Relaxed structures: Fm-3m ZrN(100) on Fm-3m CoSi2(111)

6 cells of ZrN(100) on 5 of CoSi2(111), with [01-1] along [1-21]; the film is strained by +0.4% and −3.4% in the plane and +0.7% along its normal. The learned potential PET-MAD placed the film on the substrate, for up to three pairs of terminations. DFT then relaxed up to 6 Å on each side of the interface, with the rest of the substrate held and the rest of the film rigid, and the same atoms of each slab alone.

The interface (20 Co, 36 N, 40 Si and 36 Zr atoms), relaxed in r2SCAN+rVV10:
132
Lattice="0 6.5009 0 -9.3832 -3.2504 0 0 0 38.4" pbc="T T F"
Si -5.635 -1.083 7.009
Si -7.512 2.168 7.009
Si -3.759 2.168 7.009
Si -0.005 2.168 7.009
Si -1.882 5.418 7.009
Co -7.511 -0.002 7.626
Co -3.757 -0.002 7.626
Co -0.004 -0.002 7.626
Co -5.634 3.248 7.626
Co -1.881 3.249 7.626
Si -7.51 -2.167 8.403
Si -5.634 1.083 8.403
Si -1.881 1.083 8.403
Si -3.757 4.333 8.403
Si -0.004 4.333 8.403
Si -7.509 0.002 9.926
Si -3.756 0.002 9.926
Si -0.003 0.001 9.926
Si -5.633 3.252 9.926
Si -1.879 3.252 9.926
Co -7.513 -2.167 10.699
Co -5.636 1.084 10.699
Co -1.883 1.084 10.699
Co -3.76 4.334 10.699
Co -0.007 4.334 10.699
Si -5.633 -1.083 11.466
Si -7.51 2.168 11.466
Si -3.757 2.168 11.466
Si -0.004 2.168 11.466
Si -1.88 5.418 11.466
Si -7.508 -2.163 13.003
Si -5.625 1.083 13.007
Si -1.874 1.08 13.006
Si -3.756 4.331 13.006
Si -0.006 4.332 13.007
Co -7.507 2.173 13.744
Co -9.378 -1.085 13.761
Co -5.632 -1.085 13.758
Co -3.74 2.168 13.765
Co -1.887 5.417 13.766
Si -7.503 0.013 14.52
Si -3.758 0.003 14.542
Si -5.626 3.245 14.527
Si -1.867 3.252 14.544
Si -0.002 6.496 14.53
Si -9.375 -1.081 16.023
Si -5.632 -1.081 16.02
Si -7.506 2.165 16.001
Si -3.748 2.161 16.033
Si -1.877 5.41 16.035
Co -3.788 0.015 16.905
Co -7.5 0.054 16.858
Co -5.629 3.201 16.862
Co -1.835 3.261 16.909
Co -0.001 6.454 16.871
Si -7.501 -2.107 17.298
Si -1.87 1.101 17.372
Si -3.758 4.353 17.364
Si -9.319 1.108 17.649
Si -5.68 1.112 17.661
Zr -7.481 2.956 19.471
Zr -7.486 -0.406 19.591
Zr -4.367 2.941 19.64
Zr -4.291 -0.378 19.669
Zr -1.208 -0.314 19.657
Zr -1.29 2.876 19.681
N -9.059 1.249 19.772
N -5.903 1.248 19.762
N -9.07 -1.93 19.938
N -5.897 -1.931 19.935
N -2.822 1.303 19.961
N -2.753 4.558 19.965
N -7.48 -0.332 22.03
N -4.357 -0.338 22.047
N -1.216 -0.339 22.032
N -7.481 2.9 21.994
N -4.364 2.911 22.025
N -1.223 2.911 22.046
Zr -9.027 -1.97 22.095
Zr -5.932 -1.969 22.092
Zr -9.041 1.281 22.084
Zr -5.923 1.282 22.079
Zr -2.78 1.281 22.119
Zr -2.802 4.53 22.12
N -9.046 -1.961 24.407
N -5.918 -1.961 24.407
Zr -7.482 -0.336 24.407
Zr -4.354 -0.335 24.407
Zr -1.226 -0.336 24.407
N -9.046 1.29 24.407
N -5.918 1.29 24.407
N -2.79 1.29 24.407
Zr -7.482 2.915 24.407
Zr -4.354 2.915 24.407
Zr -1.226 2.915 24.407
N -2.79 4.54 24.407
Zr -9.046 -1.961 26.712
Zr -5.918 -1.961 26.712
N -7.482 -0.336 26.712
N -4.354 -0.335 26.712
N -1.226 -0.336 26.712
Zr -9.046 1.29 26.712
Zr -5.918 1.29 26.712
Zr -2.79 1.29 26.712
N -7.482 2.915 26.712
N -4.354 2.915 26.712
N -1.226 2.915 26.712
Zr -2.79 4.54 26.712
N -9.044 -1.962 29.032
N -5.916 -1.962 29.032
Zr -7.482 -0.337 28.999
Zr -4.354 -0.337 28.999
Zr -1.227 -0.337 28.999
N -9.044 1.289 29.032
N -5.916 1.289 29.032
N -2.788 1.289 29.032
Zr -7.482 2.914 28.999
Zr -4.354 2.914 28.999
Zr -1.227 2.914 28.999
N -2.788 4.539 29.032
Zr -9.044 -1.96 31.197
Zr -5.916 -1.96 31.197
Zr -9.044 1.29 31.197
Zr -5.916 1.29 31.197
Zr -2.788 1.29 31.197
Zr -2.788 4.541 31.197
N -7.478 -0.334 31.41
N -4.35 -0.334 31.41
N -1.222 -0.334 31.41
N -7.478 2.916 31.41
N -4.35 2.916 31.41
N -1.222 2.916 31.41

The strained slab of Fm-3m ZrN(100) alone (36 N and 36 Zr atoms), relaxed in r2SCAN+rVV10:
72
Lattice="0 6.5009 0 -9.3832 -3.2504 0 0 0 25.6" pbc="T T F"
N -9.043 -1.905 6.986
N -5.916 -1.905 6.986
N -9.043 1.346 6.986
N -5.916 1.346 6.986
N -2.788 1.346 6.986
N -2.788 4.596 6.986
Zr -7.48 -0.28 7.161
Zr -4.352 -0.279 7.161
Zr -1.224 -0.28 7.161
Zr -7.48 2.971 7.161
Zr -4.352 2.971 7.161
Zr -1.224 2.971 7.161
N -7.48 -0.28 9.335
N -4.352 -0.279 9.335
N -1.224 -0.279 9.335
N -7.48 2.971 9.335
N -4.352 2.971 9.335
N -1.224 2.971 9.335
Zr -9.044 -1.905 9.369
Zr -5.916 -1.905 9.369
Zr -9.044 1.346 9.369
Zr -5.916 1.346 9.369
Zr -2.788 1.346 9.369
Zr -2.788 4.596 9.369
N -9.044 -1.905 11.647
N -5.916 -1.905 11.647
Zr -7.48 -0.28 11.647
Zr -4.352 -0.279 11.647
Zr -1.224 -0.28 11.647
N -9.044 1.346 11.647
N -5.916 1.346 11.647
N -2.788 1.346 11.647
Zr -7.48 2.971 11.647
Zr -4.352 2.971 11.647
Zr -1.224 2.971 11.647
N -2.788 4.596 11.647
Zr -9.044 -1.905 13.953
Zr -5.916 -1.905 13.953
N -7.48 -0.28 13.953
N -4.352 -0.279 13.953
N -1.224 -0.28 13.953
Zr -9.044 1.346 13.953
Zr -5.916 1.346 13.953
Zr -2.788 1.346 13.953
N -7.48 2.971 13.953
N -4.352 2.971 13.953
N -1.224 2.971 13.953
Zr -2.788 4.596 13.953
Zr -7.48 -0.281 16.24
Zr -4.352 -0.281 16.24
Zr -1.225 -0.281 16.24
Zr -7.48 2.97 16.24
Zr -4.352 2.97 16.24
Zr -1.225 2.97 16.24
N -9.042 -1.905 16.273
N -5.914 -1.905 16.273
N -9.042 1.345 16.273
N -5.914 1.345 16.273
N -2.786 1.345 16.273
N -2.786 4.595 16.273
Zr -9.042 -1.904 18.438
Zr -5.914 -1.904 18.438
Zr -9.042 1.346 18.438
Zr -5.914 1.346 18.438
Zr -2.786 1.346 18.438
Zr -2.786 4.597 18.438
N -7.476 -0.278 18.651
N -4.348 -0.278 18.651
N -1.22 -0.278 18.651
N -7.476 2.972 18.651
N -4.348 2.972 18.651
N -1.22 2.972 18.651
